Relaxed surfaces of Bi5S7 (C2/m)

Miller indices refer to the conventional cell with roughly a = 13.4 Å, b = 4.1 Å, c = 12.1 Å, beta = 105.4°. A slab's termination, or an adsorbate's site, needn't be the most stable one. Unless it was free, the lattice is the bulk crystal's, which may come from another functional.

A (112) slab (40 Bi and 56 S atoms), relaxed in r2SCAN+rVV10 with the first 38 atoms held:
96
Lattice="13.7372 0 0 -0.555 14.4157 0 0 0 26.9825" pbc="T T F"
Bi 2.964 13.477 11.42
Bi 9.832 13.477 11.42
S -0.006 4.605 11.575
S 6.862 4.605 11.575
S 3.667 6.469 11.747
S 10.536 6.469 11.747
S 0.345 8.419 11.934
S 7.214 8.419 11.934
S 3.892 10.369 12.122
S 10.761 10.369 12.122
S 0.697 12.233 12.294
S 7.566 12.233 12.294
Bi 4.595 3.361 12.448
Bi 11.464 3.361 12.448
S 2.449 1.243 12.69
S 9.318 1.243 12.69
Bi 0 0 13.491
Bi 6.869 0 13.491
Bi 1.413 6.295 13.457
Bi 8.282 6.295 13.457
Bi 4.9 8.121 13.525
Bi 11.769 8.121 13.525
S 3.865 13.173 14.293
S 10.733 13.173 14.293
Bi 1.718 11.055 14.534
Bi 8.587 11.055 14.534
S 5.617 2.182 14.688
S 12.485 2.182 14.688
S 2.421 4.047 14.86
S 9.29 4.047 14.86
S 5.968 5.997 15.048
S 12.837 5.997 15.048
S 2.646 7.947 15.236
S 9.515 7.947 15.236
S 6.32 9.811 15.408
S 13.188 9.811 15.408
Bi 3.35 0.939 15.562
Bi 10.218 0.939 15.562
Bi 8.944 3.151 6.408
Bi 3.694 11.04 7.649
Bi 10.541 11.044 7.656
S 6.938 3.326 8.033
Bi 11.033 1.774 8.143
S -0.131 3.41 8.057
S 8.558 6.529 8.486
S 1.62 6.558 8.505
S 4.827 8.929 8.628
S 11.688 8.923 8.615
Bi 4.554 1.46 8.716
S 8.321 10.615 8.729
S 1.491 10.68 8.778
S 2.337 0.081 9.166
S 9.169 0.084 9.212
Bi 13.126 5.694 9.227
S 4.881 12.695 9.201
S 11.707 12.666 9.236
Bi 6.338 5.783 9.268
S 3.567 3.617 9.674
S 10.436 3.633 9.861
Bi 2.474 8.449 10.128
Bi 9.355 8.445 10.133
Bi 1.146 2.395 10.177
Bi 8.185 2.335 10.34
Bi 12.853 10.558 10.537
Bi 6.025 10.577 10.579
S 5.569 1.122 11.124
S 12.527 1.072 11.325
S 7.524 13.343 15.658
S 0.744 13.294 15.858
Bi 0.288 3.839 16.403
Bi 7.198 3.857 16.446
Bi 11.866 12.081 16.642
Bi 10.696 5.97 16.85
Bi 5.168 12.021 16.805
Bi 3.84 5.966 16.855
S 9.614 10.783 17.122
S 2.746 10.799 17.308
S 8.344 1.75 17.746
Bi -0.024 8.633 17.715
S 1.432 1.72 17.782
Bi 6.924 8.722 17.756
S 3.976 14.334 17.817
S 10.882 14.332 17.771
S 4.822 3.736 18.205
S 11.729 3.801 18.254
Bi 1.759 12.956 18.267
S 1.487 5.487 18.355
S 8.363 5.493 18.367
S 4.693 7.858 18.478
S 11.493 7.887 18.496
Bi 9.017 12.641 18.84
S 6.444 11.006 18.926
S 13.113 11.09 18.949
Bi 2.619 3.376 19.333
Bi 9.51 3.372 19.327
Bi 11.107 11.265 20.575

A (111) slab (15 Bi and 21 S atoms), relaxed in r2SCAN+rVV10 with the first 15 atoms held:
36
Lattice="6.8686 0 0 -1.8008 12.391 0 0 0 25.0189" pbc="T T F"
S 1.401 6.568 10.544
S 4.722 4.633 10.852
Bi 3.822 10.829 10.852
S 1.176 2.699 11.16
S 4.371 0.851 11.462
S 1.373 9.828 11.941
Bi 2.409 4.745 12.467
Bi 0.303 12.258 12.621
Bi -0.773 7.838 12.706
Bi 5.79 2.96 12.86
S 5.025 10.268 13.386
S 3.828 6.854 13.865
S 0.155 5.006 14.167
S 3.477 3.071 14.475
Bi 2.576 9.267 14.475
S -0.886 6.401 7.483
Bi 5.129 11.249 7.461
S 2.52 3.881 7.782
S 5.913 2.088 7.931
S 2.764 10.965 8.385
Bi -0.238 8.674 8.65
Bi 3.58 6.06 8.83
Bi 3.687 1.57 8.878
Bi 0.197 4.317 9.105
S -0.64 11.633 9.737
S 4.735 8.279 10.393
S -0.145 1.218 14.915
S 1.45 11.791 14.957
S 0.243 8.208 15.439
Bi -0.954 10.412 15.912
Bi 1.17 3.743 16.246
Bi 4.707 1.713 16.369
Bi 4.461 6.384 16.416
S 3.879 9.003 16.937
S 2.161 5.874 17.338
S 5.74 3.839 17.526

A (11-2) slab (20 Bi and 28 S atoms), relaxed in r2SCAN+rVV10 with the first 17 atoms held:
48
Lattice="6.8686 0 0 1.3304 13.3211 0 0 0 27.8687" pbc="T T F"
Bi 0.858 6.372 12.141
S 4.532 12.657 12.212
Bi 4.377 4.103 12.284
Bi 1.027 1.834 12.427
S 5.553 8.87 12.356
Bi 3.299 10.408 13.126
S 1.928 4.412 13.73
S 5.629 2.21 13.9
S 1.879 8.048 14.038
S 7.854 11.789 13.969
S 5.58 5.846 14.207
Bi 5.54 13.171 14.812
Bi 6.481 8.424 15.51
S 1.956 1.387 15.582
Bi 3.131 6.154 15.654
S 4.307 10.922 15.725
Bi 6.65 3.885 15.797
S 0.913 2.127 7.497
S 4.502 3.938 7.503
S 3.164 7.407 7.523
Bi 1.153 8.794 8.213
Bi 2.019 0.033 8.612
Bi 2.311 4.287 8.735
Bi 5.425 1.951 8.82
S 5.524 10.711 8.921
S 6.724 6.814 9.136
Bi 4.51 8.248 9.655
S 0.269 0.077 10.532
S 3.084 2.447 10.552
S 2.001 9.487 10.623
S 6.712 3.723 10.877
S 3.181 6.081 10.882
Bi 6.66 11.064 11.202
Bi 2.051 12.289 16.359
S 4.283 4.131 17.132
S 0.757 6.496 17.139
S 7.842 9.927 17.326
S 4.358 7.888 17.454
S 6.37 13.226 17.601
Bi 2.535 1.938 18.115
S 0.298 2.943 18.485
Bi 5.983 10.669 18.956
Bi 5.176 6.012 19.081
S 3.064 12.714 19.094
Bi 1.883 7.859 19.23
Bi 7.581 13.252 19.855
S 2.934 5.79 20.336
S 6.435 8.249 20.367

A (31-2) slab (20 Bi and 28 S atoms), relaxed in r2SCAN+rVV10 with the first 15 atoms held:
48
Lattice="9.0225 0 0 1.0128 11.9986 0 0 0 25.8354" pbc="T T F"
S 3.3 3.265 11.384
Bi 0.487 2.86 11.714
S 6.697 2.455 12.044
Bi 4.114 1.138 12.91
S 5.711 5.857 12.926
S 9.456 7.574 13.087
Bi 6.792 8.543 13.106
S 4.082 9.336 13.138
Bi 1.372 10.129 13.17
S 7.73 11.098 13.189
S 1.44 0.816 13.35
Bi 3.037 5.535 13.366
S 0.455 4.218 14.232
Bi 6.664 3.813 14.562
S 3.851 3.409 14.892
S 7.839 11.363 7.205
S 2.497 4.173 7.543
S 9.578 7.2 7.492
Bi 6.998 8.901 7.511
Bi 3.584 6.663 7.558
S 4.369 9.505 7.591
Bi 8.962 4.664 7.83
S 6.077 5.988 7.874
S 5.92 2.517 8.506
Bi 3.228 1.913 8.917
S 0.378 1.801 9.31
Bi 6.983 0.298 9.536
S 3.324 6.706 10.128
S 7.247 9.042 10.064
Bi 9.674 7.771 10.181
Bi 4.173 9.422 10.166
S 1.681 10.252 10.225
Bi 5.849 4.551 10.272
S 8.517 5.127 10.365
S 5.244 11.937 10.51
S 6.784 8.421 15.685
Bi 3.971 9.502 15.74
Bi 1.352 2.145 15.848
S 3.029 6.653 15.772
S 1.47 10.316 15.847
Bi 7.563 10.987 15.789
S 5.089 11.921 15.796
Bi 0.516 6.084 16.142
S 7.634 1.714 16.248
S 6.586 5.237 17.085
Bi 4.099 4.257 17.591
S 1.145 4.128 17.741
Bi 6.929 3.066 18.364
